Relaxed structures: amorphous Al50Si45Zr5 oxynitride with 33% N

A learned potential made each cell by melting and quenching, and DFT then relaxed it at 0 K.

A cell of the glass, with its volume free (Al20N20O40Si18Zr2), relaxed in r2SCAN+rVV10:
100
Lattice="10.5294 0 0 0 10.5294 0 0 0 10.5294" pbc="T T T"
Si 5.89 7.695 0.124
Al 5.93 2.473 0.711
O 5.463 6.278 0.84
Al 3.188 8.65 0.862
O 7.364 7.58 0.994
Al 3.291 0.84 1.118
O 7.544 2.007 1.129
O 5.107 8.787 1.077
Al 6.02 10.324 1.113
O 10.032 1.034 1.158
O 2.075 2.007 1.202
O 5.008 1.153 1.4
O 4.955 3.743 1.395
Al 0.202 7.527 1.473
Si 8.511 0.933 1.822
O 3.081 5.264 1.856
N 7.559 10.067 1.996
O 0.424 5.818 2.053
Al 6.609 6.181 2.218
N 1.917 7.831 2.165
O 3.124 9.979 2.173
Al 0.758 1.874 2.301
Si 7.933 8.482 2.315
N 7.906 4.942 2.488
O 9.471 8.15 2.505
Si 1.988 6.158 2.687
Al 9.697 4.785 2.829
Al 4.043 4.155 2.89
O 0.192 3.364 3.108
O 9 1.237 3.356
O 5.511 5.112 3.45
O 6.866 7.65 3.385
Al 2.057 9.361 3.435
O 3.439 2.728 3.646
N 1.287 0.695 3.727
O 6.797 2.677 3.701
Si 6.954 4.283 3.715
N 2.3 5.659 4.318
Si 2.641 1.579 4.466
Si 7.912 1.743 4.467
O 9.731 5.423 4.477
O 7.019 0.544 4.962
N 2.542 8.452 4.969
O 3.654 0.548 5.186
Al 0.041 1.271 5.164
O 7.3 4.61 5.245
Al 6.663 7.776 5.238
Zr 0.727 4.493 5.406
N 9.019 2.509 5.534
Si 2.184 6.925 5.587
N 1.649 2.366 5.667
N 8.399 7.953 5.787
O 5.461 9.059 5.787
O 9.97 10.337 5.839
Al 9.491 6.495 5.939
Al 3.67 9.487 5.918
N 0.764 6.421 6.298
Si 8.133 3.724 6.366
O 6.009 6.544 6.384
Al 6.369 10.469 6.384
Si 9.068 9.278 6.655
N 4.114 3.465 6.966
Al 4.744 5.316 6.979
O 3.403 6.577 6.964
Si 2.535 2.754 7.085
N 9.102 4.922 7.069
N 6.856 3.185 7.406
O 1.417 3.916 7.533
N 7.694 9.971 7.484
O 5.308 0.831 7.571
Si 5.309 2.486 7.768
O 10.057 8.678 7.832
N 3.299 9.413 7.769
O 2.7 1.534 8.135
Al 6.647 6.98 8.056
Al 3.614 7.691 8.448
Si 9.043 5.385 8.713
N 5.614 5.456 8.672
Si 2.389 0.027 8.781
N 8.327 6.915 8.837
Si 6.639 4.073 8.873
Al 4.888 10.006 8.914
N 5.545 8.155 9.017
Si 1.023 4.146 9.139
Si 7.864 10.52 9.057
O 0.855 0.064 9.218
O 8.716 1.317 9.217
Si 9.448 8.157 9.248
O 0.007 5.375 9.328
N 5.451 2.97 9.507
O 8.048 4.379 9.586
O 0.352 2.855 9.703
O 2.477 4.465 9.713
O 6.364 0.078 9.86
Al 10.318 1.268 9.886
O 8.614 9.38 9.942
O 3.262 7.264 10.126
N 3.428 10.282 10.133
O 0.032 7.799 10.339
Zr 4.179 4.921 10.419

A cell of the glass, with its volume free (Al20N20O40Si18Zr2), relaxed in r2SCAN+rVV10:
100
Lattice="10.7213 0 0 0 10.7213 0 0 0 10.7213" pbc="T T T"
Si 0.734 4.708 0.032
Si 5.598 8.623 0.006
Si 1.902 2.01 0.233
O 7.296 5.478 0.21
Al 3.315 6.327 0.185
O 3.568 2.158 0.276
Si 8.853 5.85 0.34
N 9.815 4.466 0.515
O 1.578 6.047 0.496
Al 10.372 10.436 0.602
Al 2.592 9.853 0.667
N 1.375 3.402 0.895
Si 4.252 3.532 0.955
O 4.334 9.274 0.98
Al 9.211 2.877 1.146
N 5.855 2.99 1.107
Al 6.087 6.372 1.096
N 6.763 8.141 1.105
N 1.504 0.597 1.193
O 9.228 9.444 1.337
O 9.981 1.348 1.687
N 9.045 6.778 1.833
N 4.135 6.648 1.997
Si 8.207 8.356 1.961
O 2.287 8.953 2.286
N 3.62 4.029 2.475
Al 3.955 8.35 2.518
Si 0.645 1.152 2.622
Al 6.606 3.566 2.622
Al 1.728 3.968 2.599
O 6.12 5.281 2.605
O 8.315 3.111 2.65
O 0.584 5.224 3.021
Si 4.488 5.387 3.094
Si 10.119 6.297 3.055
N 1.262 2.436 3.511
O 7.774 8.779 3.467
Al 1.206 8.96 3.648
O 0.018 7.694 3.658
N 0.424 10.621 3.798
O 4.171 8.59 4.203
Al 8.109 2.434 4.346
N 6.344 2.857 4.295
O 8.495 0.683 4.518
O 9.294 6.024 4.517
N 4.605 5.145 4.808
Al 7.603 9.759 4.871
Si 9.941 10.714 5.031
Si 5.086 3.487 5.188
Zr 1.895 1.818 5.303
O 3.993 2.245 5.345
O 1.459 8.483 5.377
N 9.208 3.367 5.479
Si 5.049 8.629 5.554
N 5.936 10.085 5.615
Si 8.759 4.97 5.705
N 9.297 9.302 5.725
O 2.962 0.068 5.773
O 5.949 7.327 5.757
Zr 10.335 7.585 5.832
Al 4.662 0.659 6.001
O 7.246 5.333 5.966
O 10.621 1.094 6.057
Si 5.659 5.729 6.158
Al 2.446 9.316 6.529
Si 10.187 2.656 6.712
N 1.168 3.135 6.711
O 5.41 3.97 6.723
O 9.622 5.721 6.874
O 3.962 8.476 6.872
O 4.753 0.833 7.734
O 5.015 6.041 7.769
O 0.479 7.307 7.794
O 1.456 9.631 7.913
N 9.521 2.612 8.19
Si 1.739 3.328 8.323
O 7.773 0.446 8.4
O 3.438 3.261 8.374
Al 10.408 5.83 8.44
Al 4.892 4.3 8.456
Al 4.561 7.664 8.532
Al 6.121 10.708 8.598
Si 8.903 1.385 9.042
N 0.957 4.648 9.041
Al 1.351 8.166 9.041
N 5.649 9.059 9.115
Al 1.238 0.092 9.177
Al 3.874 1.397 9.249
O 6.202 3.433 9.166
N 1.653 1.863 9.258
O 2.921 7.454 9.359
O 10.106 0.377 9.691
O 9.501 6.563 9.736
O 3.014 10.606 9.81
O 5.651 1.064 9.986
Si 6.477 2.439 10.377
O 5.022 7.029 10.393
O 0.979 9.278 10.429
O 8.138 2.062 10.513
O 4.087 4.71 10.505

A cell of the glass, with its volume free (Al20N20O40Si18Zr2), relaxed in r2SCAN+rVV10:
100
Lattice="10.3638 0 0 0 10.3638 0 0 0 10.3638" pbc="T T T"
O 4.158 5.239 0.065
O 1.41 5.868 0.195
Al 8.148 8.179 0.221
O 6.896 6.897 0.441
O 9.348 5.457 0.461
N 3.021 9.856 1.128
O 8.187 0.816 1.211
N 7.415 3.937 1.164
Al 1.001 4.449 1.344
Al 6.731 9.979 1.529
O 4.783 2.825 1.59
Si 3.786 5.633 1.645
O 3.196 7.123 1.641
O 2.209 1.967 1.705
O 0.379 0.051 1.814
Si 8.607 4.9 1.83
Si 3.827 8.582 1.911
Si 1.925 0.421 2.111
Al 6.482 6.977 2.15
N 5.516 8.603 2.079
N 8.347 8.781 2.061
Al 6.059 3.813 2.232
Si 9.164 10.3 2.217
N 2.726 4.484 2.324
O 5.278 5.575 2.318
Si 3.39 2.856 2.356
N 10.022 4.217 2.544
O 5.985 0.474 3.021
N 7.884 6.072 2.997
O 0.399 7.301 3.184
Al 9.038 7.552 3.443
O 3.604 8.82 3.547
O 8.935 0.391 3.733
O 2.179 0.522 3.716
Si 5.224 9.551 3.783
O 6.427 3.631 3.95
N 3.691 2.659 4.067
Si 10.121 4.016 4.207
Al 2.99 4.462 4.384
O 3.512 6.198 4.425
Zr 1.799 7.613 4.498
O 9.831 2.527 4.728
Al 7.375 5.034 4.668
O 5.937 8.335 4.651
Si 3.161 1.189 4.825
Al 5.746 2.081 4.809
O 1.275 4.245 4.763
O 9.134 4.992 5.049
N 4.638 0.251 5.105
Si 8.851 1.307 5.08
O 1.004 9.267 5.181
N 8.835 8.136 5.253
Al 4.733 7.097 5.365
N 7.332 1.598 5.649
N 6.303 6.148 5.759
Si 9.945 9.286 5.904
N 0.878 6.609 6.018
Al 7.169 7.907 6.039
O 9.589 0.447 6.242
O 3.214 4.373 6.176
N 3.664 8.263 6.445
N 2.797 0.965 6.528
N 5.291 2.719 6.541
Si 4.005 9.951 6.626
O 7.527 4.048 6.74
Zr 1.269 4.951 6.867
Al 9.635 6.944 6.909
Si 6.918 2.465 7.077
Si 4.396 3.909 7.189
O 6.488 9.033 7.229
Si 6.875 5.434 7.331
O 7.942 6.761 7.414
O 10.081 8.625 7.417
O 0.963 2.76 7.714
Si 2.401 1.988 7.806
O 5.152 5.212 7.827
Al 3.267 7.556 8.146
O 2.594 5.89 8.234
O 10.24 5.754 8.316
O 4.476 10.165 8.343
O 3.386 3.29 8.397
N 7.183 2.113 8.694
Si 5.869 9.06 8.728
O 2.086 8.785 8.895
O 7.084 5.096 9.021
Al 0.288 9.159 8.986
N 4.873 7.716 9.132
O 2.19 1.142 9.195
O 10.025 0.428 9.307
Al 0.455 2.155 9.424
Al 2.623 4.724 9.574
Al 3.082 10.044 9.642
Al 8.275 0.974 9.688
Al 5.685 6.125 9.661
Al 7.749 3.575 9.762
O 9.282 2.702 9.946
Si 10.319 6.34 9.881
N 7.018 9.628 9.925
N 9.827 7.915 9.981
O 1.455 3.507 10.226

A cell of the glass, with its volume free (Al19N19O40Si18Zr2), relaxed in r2SCAN+rVV10:
98
Lattice="10.6623 0 0 0 10.6623 0 0 0 10.6623" pbc="T T T"
O 4.758 0.375 0.187
Al 7.427 4.948 0.199
Al 1.246 7.876 0.222
Si 3.254 10.53 0.475
O 7.603 6.666 0.655
N 6.127 3.908 0.882
N 3.013 8.927 0.909
Al 6.851 2.305 0.978
Al 2.228 2.764 1
O 0.386 3.162 1.041
O 9.072 4.726 1.046
N 4.922 6.391 0.953
Al 6.181 10.521 1.032
Al 9.396 6.514 1.187
O 6.235 8.863 1.18
O 3.37 3.984 1.297
Si 4.782 4.733 1.5
Si 6.292 7.307 1.483
O 2.622 1.024 1.618
O 9.098 10.585 1.609
O 8.391 2.533 1.983
Si 9.717 3.538 1.955
N 1.009 7.666 2.028
O 6.298 1.137 2.289
Al 2.626 8.337 2.644
N 9.338 6.73 2.982
Si 9.757 10.612 3.095
O 0.394 0.967 3.219
O 4.939 4.866 3.172
N 6.493 7.071 3.151
Al 2.195 0.715 3.429
Al 7.504 1.746 3.392
O 10.23 3.685 3.431
Si 0.05 7.652 3.428
O 3.754 7.342 3.491
Si 5.013 6.434 3.74
O 10.131 9.194 3.671
O 2.598 9.702 3.838
Si 7.95 6.542 3.953
O 8.702 0.711 4.075
N 2.289 2.328 4.288
Al 0.46 2.515 4.325
O 7.587 5.049 4.418
O 7.028 2.587 4.796
N 1.056 7.38 4.826
Al 6.186 4.212 5.039
O 8.215 7.515 5.229
O 2.376 4.868 5.323
O 5.196 5.973 5.298
O 4.659 3.28 5.43
Si 3.002 3.356 5.411
Al 2.051 8.896 5.536
O 10.535 4.943 5.845
Si 1.168 5.956 5.786
O 1.076 10.351 5.762
N 10.479 2.26 6.037
O 7.113 10.421 5.969
Zr 8.061 1.408 6.263
Si 0.255 0.714 6.65
Zr 7.791 8.689 6.666
O 8.586 3.626 6.927
Si 10.217 3.789 6.942
Si 5.375 6.193 6.941
O 2.993 2.87 7.038
O 9.486 0.096 7.142
N 6.083 4.618 7.128
N 3.196 8.539 7.079
N 5.998 7.759 7.163
Al 4.912 3.014 7.285
N 1.306 6.469 7.383
N 6.7 2.162 7.748
O 3.973 6.015 7.734
Si 4.775 8.832 7.838
O 1.23 1.02 7.936
Si 7.312 3.77 7.93
O 9.187 7.975 7.948
Si 2.731 7.098 8.001
O 5.377 10.315 8.013
N 0.041 4.106 8.549
Al 2.729 1.889 8.572
O 4.454 2.141 8.83
Al 5.848 0.999 9.006
Al 0.674 5.834 8.98
O 7.794 4.38 9.31
O 4.621 8.274 9.338
Al 0.787 0.129 9.401
Si 9.696 8.286 9.41
O 0.511 9.098 9.613
N 2.3 6.82 9.723
O 2.511 0.258 9.752
O 1.95 2.703 9.926
Al 0.16 2.842 9.852
N 10.094 1.159 10.017
O 8.681 9.376 10.075
N 10.241 6.896 10.257
N 7.214 0.898 10.469
Si 8.828 0.256 10.646
Al 3.834 7.462 10.595

A cell of the glass, with its volume free (Al20N20O40Si18Zr2), relaxed in r2SCAN+rVV10:
100
Lattice="10.362 0 0 0 10.362 0 0 0 10.362" pbc="T T T"
N 3.232 2.418 0.137
O 2.616 7.97 0.09
Al 5.478 8.374 0.301
O 3.87 5.223 0.393
Al 5.689 5.182 0.447
O 8.507 6.835 0.501
O 9.629 9.063 0.591
Zr 8.131 0.311 0.716
Al 1.696 1.375 0.656
O 5.82 0.853 0.809
O 2.928 0.053 0.897
O 9.547 3.526 0.895
Al 8.532 5.045 1.107
O 10.272 1.129 1.272
O 5.601 3.521 1.314
Si 3.021 8.829 1.452
O 1.413 5.934 1.573
Si 8.953 8.016 1.69
O 6.215 6.115 1.84
Si 6.03 2.051 1.925
O 1.542 2.8 1.896
Zr 3.503 3.767 1.888
N 4.558 8.228 1.853
Si 10.316 2.607 2.042
N 7.608 1.608 2.324
O 7.627 8.687 2.375
O 9.36 5.293 2.599
O 2.016 8.916 2.696
Si 0.414 6.123 2.832
Si 5.006 6.782 2.752
O 4.736 2.006 2.925
N 10.019 7.71 2.94
N 3.863 5.546 3.031
O 9.799 2.491 3.541
Si 8.564 1.42 3.731
O 9.206 10.282 3.772
O 2.874 3.442 3.998
Al 7.056 8.399 4.107
Si 2.859 5.112 4.323
N 1.203 5.609 4.255
N 5.734 7.14 4.261
Si 9.739 8.788 4.318
Si 2.267 9.195 4.292
Al 3.756 1.964 4.362
N 2.935 0.352 4.636
O 5.953 9.63 4.824
O 3.23 8.047 4.85
N 7.647 1.876 5.047
O 0.807 9.027 5.023
N 8.477 8.172 5.265
Al 5.496 5.737 5.407
O 6.586 4.407 5.471
Al 4.785 8.343 5.576
Al 6.347 0.752 5.683
Si 7.807 3.402 5.744
O 9.204 4.147 5.673
Al 0.168 5.248 5.692
N 3.742 5.265 5.758
N 4.7 1.732 6.011
Si 3.399 0.489 6.276
O 5.574 7.016 6.792
O 10.066 6.458 6.899
Al 8.701 7.493 6.921
O 2.127 1.151 7.036
O 1.342 4.83 6.989
N 4.071 9.459 7.054
Si 2.945 5.103 7.227
N 7.015 0.164 7.309
O 9.759 0.946 7.327
O 7.567 2.915 7.402
Al 4.885 2.875 7.564
Si 8.196 1.21 7.851
Si 0.911 0.72 8.019
N 3.322 3.624 7.956
O 5.722 4.667 8.106
O 7.816 6.325 8.118
Al 5.435 10.223 8.109
Si 5.099 6.298 8.223
N 3.363 6.504 8.287
Al 0.313 5.457 8.368
Al 7.591 4.536 8.472
O 8.838 8.355 8.537
Al 2.978 8.584 8.577
N 1.309 9.536 8.607
O 5.01 1.488 8.689
O 9.387 4.261 8.686
Si 2.376 3.177 9.242
N 1.011 1.993 9.25
O 0.64 6.816 9.433
Si 7.626 7.456 9.429
Al 0.074 8.477 9.4
N 8.403 1.503 9.505
O 4.565 9.482 9.542
Al 9.73 2.791 9.625
O 1.523 4.56 9.603
N 5.898 6.893 9.616
O 7.328 4.608 10.24
O 7.102 8.953 10.174
Al 4.297 0.945 10.257
Al 2.231 6.137 10.339

A cell of the glass, with its volume free (Al20N20O40Si18Zr2), relaxed in r2SCAN+rVV10:
100
Lattice="10.4566 0 0 0 10.4566 0 0 0 10.4566" pbc="T T T"
N 7.509 8.583 0.126
Al 1.118 4.404 0.164
O 1.378 9.032 0.211
N 6.585 0.849 0.494
N 10.308 3.178 0.619
O 2.537 3.429 0.607
N 9.641 0.607 0.891
Al 0.717 7.493 0.851
O 3.39 7.519 0.852
Al 7.997 10.229 1.022
O 1.472 5.911 1.05
N 7.968 6.352 1.055
O 4.616 2.397 1.301
Al 5.722 3.989 1.314
Al 0.724 10.141 1.377
O 4.242 10.179 1.553
Si 5.316 0.914 1.661
Si 7.177 7.792 1.716
Al 3.045 6.085 2.043
O 4.369 4.841 2.093
Al 3.282 3.425 2.245
O 5.671 7.726 2.167
Zr 9.261 2.511 2.282
Si 8.168 5.248 2.334
O 0.208 8.45 2.271
N 7.261 3.771 2.361
Al 4.165 8.594 2.379
O 7.846 9.119 2.509
O 9.75 4.733 2.561
O 1.397 0.034 3.035
O 8.059 1.061 3.123
O 2.161 4.668 3.068
O 5.658 1.143 3.3
O 3.258 2.014 3.342
O 3.152 7.332 3.253
O 7.747 6.423 3.413
N 0.639 2.615 3.493
Si 0.642 4.353 3.552
Si 1.793 1.467 3.768
Al 7.025 2.49 3.907
Al 0.469 9.066 3.911
O 4.223 9.386 4.088
Al 7.892 9.854 4.191
Al 4.331 0.647 4.538
O 9.642 10.083 4.542
N 8.762 3.025 4.587
N 0.13 5.292 4.863
Si 7.11 6.816 4.895
O 1.205 7.914 5.019
N 5.487 6.36 5.137
O 7.408 8.387 5.065
O 2.428 0.887 5.212
Al 9.29 1.335 5.3
Zr 3.828 7.619 5.269
N 6.028 2.977 5.392
Si 9.194 4.403 5.487
O 7.558 0.744 5.626
N 7.942 5.556 5.849
Si 0.905 6.5 5.782
Al 5.961 4.72 5.879
O 4.97 0.725 6.251
O 0.192 1.268 6.328
O 2.361 5.904 6.29
Si 6.354 1.67 6.459
Si 1.724 1.466 6.648
O 2.237 2.968 6.844
O 9.924 3.8 6.8
O 3.943 8.798 6.754
O 0.067 6.823 7.16
Al 2.267 4.55 7.564
O 2.328 0.416 7.735
N 6.049 4.908 7.658
Al 7.745 5.662 7.686
Al 4.17 10.268 7.779
N 6.821 1.891 8.104
O 0.666 9.176 8.306
Si 9.847 3.672 8.404
Si 0.571 7.566 8.531
O 5.925 9.832 8.533
O 7.687 7.184 8.566
O 3.515 4.763 8.697
O 9.961 2.061 8.758
Al 6.879 3.601 8.824
O 0.884 4.403 8.814
N 8.496 4.493 8.866
Si 5.015 5.308 8.957
O 2.083 7.041 8.958
N 4.364 1.262 9.116
Al 6.31 8.247 9.133
N 4.925 7.045 9.17
O 3.314 9.262 9.226
Si 1.792 10.002 9.214
Si 5.985 0.919 9.283
Si 3.446 7.662 9.664
N 10.081 7.153 9.867
N 5.816 4.351 10.091
Si 8.452 7.163 10.082
N 1.6 0.973 10.243
Al 3.233 2.016 10.224
Si 0.011 1.709 10.272
